Relaxed structures from a DFT study of O at the Σ5 (310)[001] symmetric tilt grain boundary in fcc Rh

They can include metastable forms and reference structures, such as a clean host or a free molecule. Learned potentials proposed many of the starting structures, and made any amorphous part.

A periodic cell (ORh152), relaxed in r2SCAN with the first 24 atoms held:
153
Lattice="7.6012 6.0093 0 -7.6012 6.0093 0 0 0 23.541" pbc="T T T"
Rh -1.9 2.79 0.584
Rh 1.9 2.79 0.584
Rh -1.9 8.799 0.584
Rh 1.9 8.799 0.584
Rh 0 0.885 0.99
Rh -3.801 6.894 0.99
Rh 0 6.894 0.99
Rh 3.801 6.894 0.99
Rh -5.701 5.105 1.767
Rh -1.9 5.105 1.767
Rh 1.9 5.105 1.767
Rh 5.701 5.105 1.767
Rh -1.9 2.1 21.774
Rh 1.9 2.1 21.774
Rh -1.9 8.109 21.774
Rh 1.9 8.109 21.774
Rh -3.8 3.89 22.551
Rh 0 3.889 22.551
Rh 3.8 3.89 22.551
Rh 0 9.899 22.551
Rh -5.701 5.795 22.957
Rh -1.9 5.795 22.957
Rh 1.9 5.794 22.957
Rh 5.701 5.795 22.957
Rh -3.801 3.302 2.263
Rh 0 3.301 2.266
Rh 3.801 3.302 2.263
Rh 0 9.316 2.254
Rh -1.9 1.506 2.849
Rh 1.901 1.506 2.849
Rh -1.895 7.516 2.847
Rh 1.898 7.516 2.847
Rh -3.803 5.703 3.478
Rh -0.001 5.7 3.478
Rh 3.801 5.703 3.478
Rh -0.001 11.712 3.477
Rh -1.904 3.897 4.105
Rh 1.901 3.897 4.105
Rh -1.901 9.909 4.103
Rh 1.899 9.909 4.103
Rh -0.001 2.102 4.682
Rh -3.801 8.115 4.679
Rh 0 8.117 4.67
Rh 3.8 8.115 4.679
Rh 1.904 6.326 5.25
Rh -5.702 6.323 5.257
Rh -1.906 6.326 5.25
Rh 5.699 6.323 5.258
Rh -3.807 4.514 5.882
Rh -0.002 4.52 5.868
Rh 3.802 4.512 5.881
Rh -0.002 10.528 5.879
Rh -1.905 2.706 6.502
Rh 1.897 2.706 6.5
Rh -1.898 8.72 6.487
Rh 1.895 8.719 6.487
Rh -0.005 0.913 7.08
Rh -3.809 6.933 7.073
Rh -0.004 6.929 7.059
Rh 3.802 6.932 7.073
Rh -1.91 5.139 7.637
Rh 1.902 5.139 7.635
Rh -5.709 5.129 7.658
Rh 5.702 5.127 7.657
Rh -0.003 3.324 8.229
Rh -3.79 3.332 8.291
Rh 3.783 3.332 8.291
Rh -0.003 9.325 8.272
Rh 1.895 1.498 8.907
Rh -1.911 7.536 8.89
Rh 1.902 7.537 8.892
Rh 5.694 7.506 8.906
Rh -0.004 5.808 9.424
Rh -3.804 5.724 9.487
Rh 3.796 5.722 9.486
Rh -0.004 11.725 9.51
Rh -1.904 3.944 10.014
Rh 1.897 3.947 10.013
Rh -1.908 9.926 10
Rh 1.9 9.928 10.001
Rh -3.807 8.147 10.74
Rh 3.802 8.149 10.742
Rh -0.007 2.007 10.832
Rh -0.004 8.176 10.775
O 0.003 4.055 11.014
Rh -5.687 6.22 11.195
Rh 5.679 6.216 11.194
Rh -1.928 6.289 11.189
Rh 1.923 6.291 11.19
Rh -1.979 3.168 12.395
Rh 1.973 3.167 12.393
Rh -1.914 9.204 12.357
Rh 1.905 9.203 12.356
Rh -3.811 5.105 12.773
Rh -0.008 5.12 12.782
Rh 3.797 5.106 12.774
Rh -0.006 11.101 12.762
Rh -5.696 6.876 13.56
Rh -1.918 6.892 13.562
Rh 1.907 6.891 13.563
Rh 5.686 6.876 13.559
Rh -0.005 8.695 14.04
Rh -0.003 2.672 14.063
Rh -3.789 8.691 14.077
Rh 3.779 8.691 14.077
Rh -1.897 10.488 14.635
Rh 1.888 10.487 14.634
Rh -1.916 4.48 14.655
Rh 1.906 4.479 14.656
Rh -0.004 6.287 15.243
Rh -0.004 0.287 15.261
Rh -3.803 6.292 15.276
Rh 3.796 6.292 15.275
Rh -1.901 2.094 15.893
Rh 1.898 2.093 15.895
Rh -1.892 8.102 15.897
Rh 1.889 8.103 15.898
Rh -3.807 3.892 16.473
Rh -0.003 3.892 16.467
Rh 3.802 3.892 16.473
Rh -0.003 9.9 16.469
Rh -5.707 5.683 17.044
Rh -1.898 5.687 17.047
Rh 1.89 5.687 17.046
Rh 5.7 5.683 17.045
Rh -0.003 1.486 17.666
Rh -3.803 7.496 17.666
Rh -0.003 7.5 17.684
Rh 3.798 7.496 17.666
Rh -1.902 3.298 18.288
Rh 1.898 3.299 18.287
Rh -1.901 9.306 18.288
Rh 1.898 9.307 18.287
Rh -3.804 5.092 18.863
Rh -0.003 5.092 18.864
Rh 3.797 5.092 18.863
Rh -0.003 11.1 18.864
Rh -5.705 6.888 19.437
Rh -1.906 6.887 19.44
Rh 1.898 6.887 19.44
Rh 5.697 6.888 19.437
Rh -0.003 2.685 20.063
Rh -3.803 8.696 20.064
Rh -0.001 8.699 20.071
Rh 3.799 8.695 20.064
Rh -5.699 4.504 20.693
Rh -1.901 4.503 20.693
Rh 1.901 4.502 20.693
Rh 5.699 4.504 20.693
Rh -0.001 0.291 21.276
Rh -3.801 6.303 21.28
Rh -0.001 6.3 21.28
Rh 3.8 6.302 21.28

A periodic cell (ORh151), relaxed in r2SCAN with the first 24 atoms held:
152
Lattice="7.6012 6.0093 0 -7.6012 6.0093 0 0 0 23.541" pbc="T T T"
Rh -1.9 2.79 0.584
Rh 1.9 2.79 0.584
Rh -1.9 8.799 0.584
Rh 1.9 8.799 0.584
Rh 0 0.885 0.99
Rh -3.801 6.894 0.99
Rh 0 6.894 0.99
Rh 3.801 6.894 0.99
Rh -5.701 5.105 1.767
Rh -1.9 5.105 1.767
Rh 1.9 5.105 1.767
Rh 5.701 5.105 1.767
Rh -1.9 2.1 21.774
Rh 1.9 2.1 21.774
Rh -1.9 8.109 21.774
Rh 1.9 8.109 21.774
Rh -3.8 3.89 22.551
Rh 0 3.889 22.551
Rh 3.8 3.89 22.551
Rh 0 9.899 22.551
Rh -5.701 5.795 22.957
Rh -1.9 5.795 22.957
Rh 1.9 5.794 22.957
Rh 5.701 5.795 22.957
Rh -3.8 3.287 2.272
Rh 0 3.284 2.272
Rh 3.801 3.291 2.267
Rh -0.001 9.295 2.273
Rh -5.695 7.499 2.859
Rh -1.899 7.5 2.857
Rh 1.899 7.499 2.856
Rh 5.699 7.495 2.876
Rh -3.801 5.676 3.487
Rh -0.002 5.677 3.488
Rh 3.796 5.678 3.494
Rh -0.004 11.684 3.49
Rh -1.904 3.867 4.113
Rh 1.901 3.873 4.111
Rh -1.903 9.877 4.121
Rh 1.894 9.876 4.117
Rh 0.009 2.073 4.7
Rh -3.795 8.077 4.694
Rh -0.005 8.074 4.7
Rh 3.785 8.081 4.703
Rh -5.704 6.278 5.261
Rh -1.901 6.286 5.273
Rh 1.894 6.282 5.275
Rh 5.693 6.277 5.283
Rh -3.803 4.468 5.889
Rh -0.007 4.474 5.89
Rh 3.799 4.463 5.903
Rh -0.009 10.463 5.905
Rh 1.897 2.647 6.499
Rh -1.903 2.654 6.506
Rh -1.904 8.67 6.533
Rh 1.868 8.657 6.53
Rh -0.004 0.85 7.088
Rh -3.793 6.871 7.093
Rh -0.005 6.871 7.118
Rh 3.791 6.86 7.094
Rh -5.72 5.056 7.647
Rh 5.708 5.039 7.683
Rh -1.899 5.089 7.674
Rh 1.888 5.067 7.667
Rh -3.812 3.233 8.269
Rh -0.005 3.238 8.278
Rh 3.813 3.255 8.306
Rh -0.023 9.298 8.43
Rh -5.699 7.437 8.912
Rh 5.697 7.402 8.921
Rh 1.887 7.441 8.957
Rh -1.961 7.474 9
Rh -3.826 5.633 9.451
Rh -0.004 5.625 9.521
Rh 3.825 5.614 9.461
Rh 0.015 11.681 9.5
Rh -1.913 3.791 9.953
Rh 1.912 3.802 9.961
Rh 1.955 9.855 9.999
O -1.012 8.781 10.24
Rh -0.024 2.031 10.835
Rh -3.859 8.032 10.841
Rh 3.818 8.014 10.824
Rh 5.698 6.016 11.138
Rh -2.01 6.032 11.187
Rh 2.001 6.05 11.173
Rh -5.684 6.168 11.187
Rh 0.044 7.649 11.524
Rh -1.954 9.476 12.02
Rh -1.914 3.301 12.338
Rh 1.887 3.295 12.346
Rh 1.936 9.34 12.359
Rh -3.816 5.186 12.831
Rh -0.002 5.178 12.767
Rh 3.79 5.184 12.803
Rh 0.026 11.228 12.76
Rh -5.706 6.983 13.52
Rh -1.895 7.021 13.463
Rh 1.879 6.997 13.473
Rh 5.701 6.98 13.464
Rh -0.008 2.773 14.019
Rh -3.758 8.789 13.953
Rh -0.021 8.834 14.003
Rh 3.805 8.774 14.038
Rh -5.704 4.578 14.64
Rh -1.894 4.581 14.622
Rh 1.896 4.578 14.617
Rh 5.706 4.557 14.57
Rh -0.008 0.363 15.236
Rh -3.785 6.398 15.229
Rh -0.007 6.388 15.225
Rh 3.811 6.374 15.23
Rh -1.899 2.169 15.849
Rh -1.896 8.185 15.847
Rh 1.887 8.182 15.849
Rh 1.914 2.179 15.851
Rh -3.799 3.964 16.447
Rh 0.004 3.959 16.444
Rh 3.807 3.96 16.425
Rh -0.008 9.967 16.445
Rh 1.9 5.75 17.014
Rh 5.705 5.746 17.016
Rh -5.703 5.752 17.027
Rh -1.899 5.753 17.023
Rh 0.006 1.547 17.636
Rh -3.799 7.554 17.64
Rh -0.003 7.551 17.641
Rh 3.793 7.552 17.63
Rh -1.901 3.342 18.264
Rh 1.906 3.347 18.264
Rh -1.901 9.354 18.266
Rh 1.898 9.356 18.266
Rh -3.802 5.133 18.845
Rh 0.001 5.131 18.844
Rh 3.8 5.134 18.838
Rh -0.003 11.147 18.847
Rh -5.701 6.925 19.423
Rh -1.902 6.923 19.421
Rh 1.897 6.924 19.418
Rh 5.699 6.924 19.415
Rh 0.002 2.714 20.053
Rh -3.8 8.725 20.055
Rh -0.001 8.722 20.053
Rh 3.798 8.723 20.052
Rh -5.701 4.522 20.682
Rh -1.9 4.521 20.679
Rh 1.902 4.522 20.682
Rh 5.702 4.523 20.681
Rh 0 0.306 21.268
Rh -3.8 6.316 21.269
Rh 0 6.314 21.267
Rh 3.801 6.314 21.263

A slab (ORh152), relaxed in r2SCAN with the first 24 atoms held:
153
Lattice="7.6012 6.0093 0 -7.6012 6.0093 0 0 0 35.29" pbc="T T F"
Rh -1.902 2.07 15.888
Rh 1.899 2.069 15.888
Rh -1.902 8.079 15.888
Rh 1.899 8.079 15.888
Rh -3.802 3.863 16.633
Rh -0.002 3.863 16.633
Rh 3.799 3.863 16.633
Rh -0.002 9.872 16.633
Rh -5.702 5.768 17.058
Rh -1.902 5.768 17.058
Rh 1.899 5.768 17.058
Rh 5.699 5.768 17.058
Rh -1.902 2.848 18.229
Rh 1.899 2.848 18.229
Rh -1.902 8.857 18.229
Rh 1.899 8.857 18.229
Rh -0.002 0.94 18.611
Rh -3.802 6.949 18.611
Rh -0.002 6.949 18.611
Rh 3.799 6.949 18.611
Rh -5.702 5.164 19.42
Rh -1.902 5.164 19.42
Rh 1.899 5.164 19.42
Rh 5.699 5.164 19.42
Rh -1.905 3.29 6.494
Rh 1.895 3.29 6.494
Rh -1.905 9.299 6.494
Rh 1.895 9.299 6.494
Rh -3.805 5.056 7.042
Rh -0.004 5.056 7.042
Rh 3.796 5.056 7.042
Rh -0.004 11.065 7.042
Rh -5.705 6.869 7.572
Rh -1.904 6.869 7.572
Rh 1.896 6.869 7.572
Rh 5.697 6.869 7.572
Rh -0.005 2.651 8.119
Rh -3.806 8.66 8.119
Rh -0.005 8.66 8.119
Rh 3.796 8.66 8.119
Rh -1.905 4.493 8.758
Rh 1.895 4.493 8.758
Rh -1.905 10.502 8.758
Rh 1.895 10.502 8.758
Rh -0.004 0.301 9.364
Rh -3.804 6.311 9.365
Rh -0.004 6.311 9.365
Rh 3.797 6.31 9.365
Rh -1.904 2.076 9.946
Rh 1.897 2.076 9.946
Rh -1.904 8.085 9.946
Rh 1.897 8.085 9.946
Rh -3.804 3.881 10.555
Rh -0.004 3.881 10.555
Rh 3.797 3.881 10.555
Rh -0.004 9.89 10.555
Rh -5.704 5.674 11.141
Rh -1.903 5.673 11.141
Rh 1.898 5.673 11.141
Rh 5.698 5.674 11.141
Rh -0.003 1.471 11.762
Rh -3.803 7.48 11.761
Rh -0.003 7.481 11.761
Rh 3.798 7.48 11.761
Rh -1.902 3.263 12.361
Rh 1.898 3.264 12.361
Rh -1.902 9.273 12.361
Rh 1.898 9.273 12.361
Rh -3.803 5.067 12.951
Rh -0.003 5.068 12.95
Rh 3.798 5.067 12.951
Rh -0.003 11.077 12.95
Rh -5.704 6.868 13.543
Rh -1.903 6.868 13.543
Rh 1.897 6.868 13.543
Rh 5.698 6.868 13.543
Rh -0.003 2.662 14.161
Rh -3.803 8.671 14.161
Rh -0.003 8.671 14.161
Rh 3.798 8.671 14.161
Rh -1.902 4.473 14.779
Rh 1.899 4.473 14.779
Rh -1.901 10.483 14.779
Rh 1.899 10.483 14.779
Rh -0.001 0.261 15.371
Rh -3.802 6.271 15.372
Rh -0.001 6.271 15.372
Rh 3.8 6.271 15.372
Rh -3.802 3.354 19.916
Rh -0.001 3.355 19.918
Rh 3.8 3.354 19.916
Rh -0.001 9.365 19.912
Rh -1.904 1.561 20.496
Rh 1.901 1.56 20.496
Rh -1.901 7.567 20.497
Rh 1.899 7.567 20.497
Rh -3.805 5.756 21.127
Rh -0.003 5.755 21.125
Rh 3.799 5.756 21.128
Rh -0.003 11.771 21.119
Rh -1.907 3.949 21.749
Rh 1.9 3.95 21.749
Rh -1.897 9.959 21.75
Rh 1.89 9.958 21.75
Rh -0.003 2.151 22.334
Rh -3.8 8.159 22.337
Rh -0.003 8.157 22.329
Rh 3.793 8.159 22.338
Rh -5.701 6.364 22.924
Rh -1.904 6.355 22.922
Rh 1.899 6.355 22.922
Rh 5.695 6.363 22.925
Rh -3.813 4.564 23.527
Rh -0.003 4.56 23.523
Rh 3.805 4.563 23.527
Rh -0.003 10.586 23.508
Rh -1.914 2.752 24.149
Rh 1.907 2.751 24.149
Rh -1.899 8.767 24.148
Rh 1.892 8.768 24.148
Rh -0.005 0.971 24.735
Rh -3.802 6.964 24.744
Rh -0.005 6.974 24.721
Rh 3.793 6.964 24.744
Rh -5.72 5.17 25.326
Rh -1.907 5.165 25.334
Rh 1.9 5.164 25.334
Rh 5.711 5.169 25.328
Rh -3.809 3.404 25.933
Rh -0.004 3.373 25.915
Rh 3.8 3.404 25.933
Rh -0.004 9.389 25.939
Rh -1.92 1.561 26.54
Rh 1.91 1.561 26.541
Rh -1.913 7.592 26.513
Rh 1.902 7.592 26.513
Rh -0.004 5.722 27.076
Rh -3.759 5.745 27.225
Rh 3.747 5.745 27.226
Rh -0.006 11.756 27.165
Rh -1.9 3.941 27.703
Rh 1.89 3.94 27.702
Rh -1.911 9.979 27.705
Rh 1.902 9.979 27.703
Rh -0.006 2.134 28.247
Rh -3.786 8.134 28.251
Rh 3.777 8.136 28.25
Rh -0.006 8.228 28.289
Rh -5.704 6.374 28.798
Rh -1.765 6.375 28.84
Rh 1.756 6.379 28.84
Rh 5.693 6.374 28.797
O -0.006 6.883 29.732

A slab (ORh151), relaxed in r2SCAN with the first 24 atoms held:
152
Lattice="7.6012 6.0093 0 -7.6012 6.0093 0 0 0 35.29" pbc="T T F"
Rh -1.902 2.07 15.888
Rh 1.899 2.069 15.888
Rh -1.902 8.079 15.888
Rh 1.899 8.079 15.888
Rh -3.802 3.863 16.633
Rh -0.002 3.863 16.633
Rh 3.799 3.863 16.633
Rh -0.002 9.872 16.633
Rh -5.702 5.768 17.058
Rh -1.902 5.768 17.058
Rh 1.899 5.768 17.058
Rh 5.699 5.768 17.058
Rh -1.902 2.848 18.229
Rh 1.899 2.848 18.229
Rh -1.902 8.857 18.229
Rh 1.899 8.857 18.229
Rh -0.002 0.94 18.611
Rh -3.802 6.949 18.611
Rh -0.002 6.949 18.611
Rh 3.799 6.949 18.611
Rh -5.702 5.164 19.42
Rh -1.902 5.164 19.42
Rh 1.899 5.164 19.42
Rh 5.699 5.164 19.42
Rh -1.905 3.29 6.494
Rh 1.895 3.291 6.494
Rh -1.905 9.3 6.494
Rh 1.895 9.3 6.494
Rh -3.805 5.056 7.042
Rh -0.005 5.056 7.042
Rh 3.796 5.057 7.042
Rh -0.004 11.066 7.042
Rh -5.705 6.869 7.572
Rh -1.904 6.869 7.572
Rh 1.896 6.869 7.572
Rh 5.697 6.869 7.572
Rh -0.005 2.651 8.119
Rh -3.806 8.661 8.119
Rh -0.005 8.661 8.119
Rh 3.796 8.661 8.119
Rh -1.905 4.493 8.758
Rh 1.895 4.493 8.758
Rh -1.905 10.502 8.758
Rh 1.895 10.503 8.758
Rh -0.004 0.302 9.364
Rh -3.804 6.311 9.364
Rh -0.004 6.311 9.364
Rh 3.797 6.311 9.364
Rh -1.904 2.076 9.946
Rh 1.897 2.077 9.946
Rh -1.904 8.086 9.946
Rh 1.897 8.086 9.946
Rh -3.804 3.882 10.555
Rh -0.004 3.882 10.555
Rh 3.797 3.881 10.555
Rh -0.004 9.891 10.555
Rh -5.704 5.674 11.141
Rh -1.903 5.674 11.141
Rh 1.897 5.674 11.141
Rh 5.698 5.674 11.141
Rh -0.003 1.472 11.761
Rh -3.804 7.481 11.761
Rh -0.003 7.481 11.761
Rh 3.798 7.481 11.761
Rh -1.902 3.264 12.361
Rh 1.898 3.264 12.361
Rh -1.902 9.273 12.361
Rh 1.898 9.273 12.361
Rh -3.803 5.068 12.95
Rh -0.003 5.068 12.95
Rh 3.798 5.068 12.95
Rh -0.003 11.077 12.95
Rh -5.704 6.869 13.543
Rh -1.904 6.868 13.543
Rh 1.897 6.869 13.543
Rh 5.698 6.869 13.543
Rh -0.003 2.662 14.162
Rh -3.803 8.672 14.161
Rh -0.003 8.672 14.161
Rh 3.798 8.671 14.161
Rh -1.902 4.473 14.779
Rh 1.899 4.473 14.779
Rh -1.902 10.483 14.779
Rh 1.899 10.483 14.779
Rh -0.001 0.261 15.371
Rh -3.802 6.271 15.371
Rh -0.001 6.271 15.372
Rh 3.799 6.27 15.371
Rh -3.803 3.359 19.915
Rh 0 3.358 19.915
Rh 3.799 3.353 19.918
Rh 0 9.363 19.917
Rh -1.903 1.561 20.493
Rh 1.898 1.558 20.495
Rh -1.902 7.571 20.496
Rh 1.899 7.568 20.496
Rh -3.804 5.757 21.124
Rh -0.002 5.757 21.124
Rh 3.803 5.755 21.13
Rh -0.009 11.764 21.129
Rh -1.904 3.953 21.743
Rh 1.901 3.953 21.747
Rh 1.893 9.962 21.748
Rh -1.904 9.954 21.767
Rh 0.002 2.155 22.33
Rh -3.804 8.157 22.335
Rh -0.003 8.158 22.335
Rh 3.793 8.165 22.331
Rh -5.706 6.362 22.919
Rh -1.902 6.357 22.919
Rh 1.899 6.363 22.92
Rh 5.699 6.369 22.906
Rh -3.811 4.565 23.522
Rh 0.003 4.564 23.523
Rh 3.791 4.568 23.547
Rh 0.002 10.578 23.546
Rh -1.904 2.765 24.137
Rh -1.904 8.77 24.14
Rh 1.903 2.749 24.153
Rh 1.89 8.759 24.154
Rh -0.012 0.967 24.714
Rh -3.8 6.97 24.738
Rh -0.009 6.97 24.737
Rh 3.806 6.976 24.716
Rh -5.704 5.18 25.335
Rh -1.904 5.164 25.34
Rh 1.897 5.181 25.335
Rh 5.697 5.169 25.352
Rh -3.809 3.389 25.918
Rh 0 3.388 25.917
Rh 3.789 3.392 25.923
Rh 0.001 9.402 25.923
Rh -1.905 1.567 26.508
Rh 1.924 1.591 26.546
Rh -1.905 7.541 26.488
Rh 1.865 7.6 26.547
Rh -3.785 5.736 27.165
Rh -0.026 5.736 27.165
Rh 3.793 5.757 27.159
Rh -0.002 11.766 27.159
Rh -1.905 3.929 27.657
Rh 1.889 3.954 27.714
Rh 1.902 9.963 27.713
Rh -1.905 10.015 27.756
Rh 0.009 2.147 28.233
Rh 3.781 8.156 28.234
Rh -3.678 8.096 28.317
Rh -0.135 8.096 28.317
Rh -5.668 6.394 28.775
Rh 1.858 6.394 28.775
Rh 5.696 6.455 28.801
O -1.907 8.579 29.133

A slab (ORh152), relaxed in r2SCAN with the first 24 atoms held:
153
Lattice="7.6012 6.0093 0 -7.6012 6.0093 0 0 0 35.29" pbc="T T F"
Rh -1.902 2.07 15.888
Rh 1.899 2.069 15.888
Rh -1.902 8.079 15.888
Rh 1.899 8.079 15.888
Rh -3.802 3.863 16.633
Rh -0.002 3.863 16.633
Rh 3.799 3.863 16.633
Rh -0.002 9.872 16.633
Rh -5.702 5.768 17.058
Rh -1.902 5.768 17.058
Rh 1.899 5.768 17.058
Rh 5.699 5.768 17.058
Rh -1.902 2.848 18.229
Rh 1.899 2.848 18.229
Rh -1.902 8.857 18.229
Rh 1.899 8.857 18.229
Rh -0.002 0.94 18.611
Rh -3.802 6.949 18.611
Rh -0.002 6.949 18.611
Rh 3.799 6.949 18.611
Rh -5.702 5.164 19.42
Rh -1.902 5.164 19.42
Rh 1.899 5.164 19.42
Rh 5.699 5.164 19.42
O 1.904 5.369 6.027
Rh -1.921 3.287 6.489
Rh 1.894 3.299 6.522
Rh -1.891 9.298 6.49
Rh 1.897 9.343 6.481
Rh -3.811 5.065 7.039
Rh 0.008 5.067 7.011
Rh 3.781 5.069 7.008
Rh 0 11.072 7.04
Rh 1.895 6.872 7.528
Rh -5.707 6.888 7.559
Rh -1.904 6.874 7.576
Rh 5.696 6.872 7.576
Rh -0.019 2.637 8.12
Rh -3.792 8.647 8.123
Rh 0.003 8.666 8.12
Rh 3.789 8.667 8.122
Rh -1.89 4.502 8.735
Rh 5.679 4.502 8.735
Rh 1.896 4.482 8.815
Rh 1.896 10.489 8.768
Rh -0.001 0.3 9.358
Rh -3.809 6.309 9.357
Rh -0.014 6.314 9.377
Rh 3.806 6.314 9.377
Rh -1.909 2.084 9.95
Rh 1.897 2.072 9.945
Rh -1.899 8.095 9.948
Rh 1.897 8.073 9.928
Rh -3.815 3.88 10.564
Rh -0.007 3.88 10.552
Rh 3.799 3.881 10.555
Rh 0.008 9.889 10.563
Rh -5.704 5.675 11.138
Rh -1.907 5.671 11.133
Rh 1.896 5.681 11.144
Rh 5.701 5.67 11.134
Rh -0.006 1.472 11.76
Rh -3.801 7.481 11.76
Rh 0 7.482 11.762
Rh 3.794 7.481 11.763
Rh -1.905 3.264 12.358
Rh 1.898 3.262 12.361
Rh -1.901 9.274 12.358
Rh 1.898 9.277 12.376
Rh -3.801 5.07 12.949
Rh -0.004 5.067 12.95
Rh -0.005 11.079 12.949
Rh 3.798 5.067 12.95
Rh -5.704 6.868 13.542
Rh -1.903 6.869 13.541
Rh 1.897 6.868 13.545
Rh 5.697 6.87 13.541
Rh -0.003 2.662 14.161
Rh -3.803 8.671 14.161
Rh -0.001 8.672 14.162
Rh 3.796 8.672 14.162
Rh -1.901 4.473 14.779
Rh 1.899 4.474 14.779
Rh -1.902 10.482 14.778
Rh 1.899 10.486 14.784
Rh -0.002 0.263 15.371
Rh -3.801 6.271 15.371
Rh -0.001 6.27 15.371
Rh 3.8 6.27 15.37
Rh -3.802 3.355 19.916
Rh -0.001 3.355 19.916
Rh 3.8 3.355 19.916
Rh -0.001 9.364 19.916
Rh -1.902 1.558 20.497
Rh 1.899 1.558 20.496
Rh -1.902 7.568 20.497
Rh 1.899 7.568 20.497
Rh -3.804 5.757 21.127
Rh -0.003 5.757 21.127
Rh 3.798 5.757 21.127
Rh -0.003 11.766 21.126
Rh -1.904 3.951 21.747
Rh 1.897 3.951 21.747
Rh -1.904 9.961 21.747
Rh 1.897 9.96 21.748
Rh -0.003 2.15 22.332
Rh -3.804 8.159 22.333
Rh -0.003 8.159 22.333
Rh 3.798 8.159 22.333
Rh -5.703 6.358 22.924
Rh -1.903 6.359 22.925
Rh 1.898 6.358 22.924
Rh 5.699 6.359 22.925
Rh -3.804 4.564 23.526
Rh -0.003 4.564 23.526
Rh 3.797 4.564 23.526
Rh -0.003 10.574 23.526
Rh -1.903 2.757 24.145
Rh 1.897 2.757 24.145
Rh -1.903 8.766 24.145
Rh 1.897 8.766 24.145
Rh -0.004 0.965 24.73
Rh -3.805 6.975 24.73
Rh -0.004 6.975 24.73
Rh 3.797 6.975 24.73
Rh -5.704 5.169 25.34
Rh -1.904 5.17 25.34
Rh 1.897 5.17 25.34
Rh 5.697 5.17 25.34
Rh -3.805 3.394 25.921
Rh -0.004 3.394 25.921
Rh 3.797 3.394 25.921
Rh -0.004 9.404 25.921
Rh -1.905 1.577 26.528
Rh 1.895 1.577 26.528
Rh -1.905 7.586 26.528
Rh 1.895 7.586 26.528
Rh -3.806 5.744 27.166
Rh -0.005 5.744 27.167
Rh 3.795 5.744 27.167
Rh -0.005 11.754 27.166
Rh -1.905 3.953 27.712
Rh 1.896 3.953 27.712
Rh -1.905 9.962 27.712
Rh 1.896 9.962 27.712
Rh -0.005 2.14 28.243
Rh -3.805 8.149 28.243
Rh -0.005 8.149 28.243
Rh 3.796 8.149 28.243
Rh -5.706 6.384 28.792
Rh -1.905 6.384 28.792
Rh 1.895 6.384 28.792
Rh 5.696 6.384 28.792
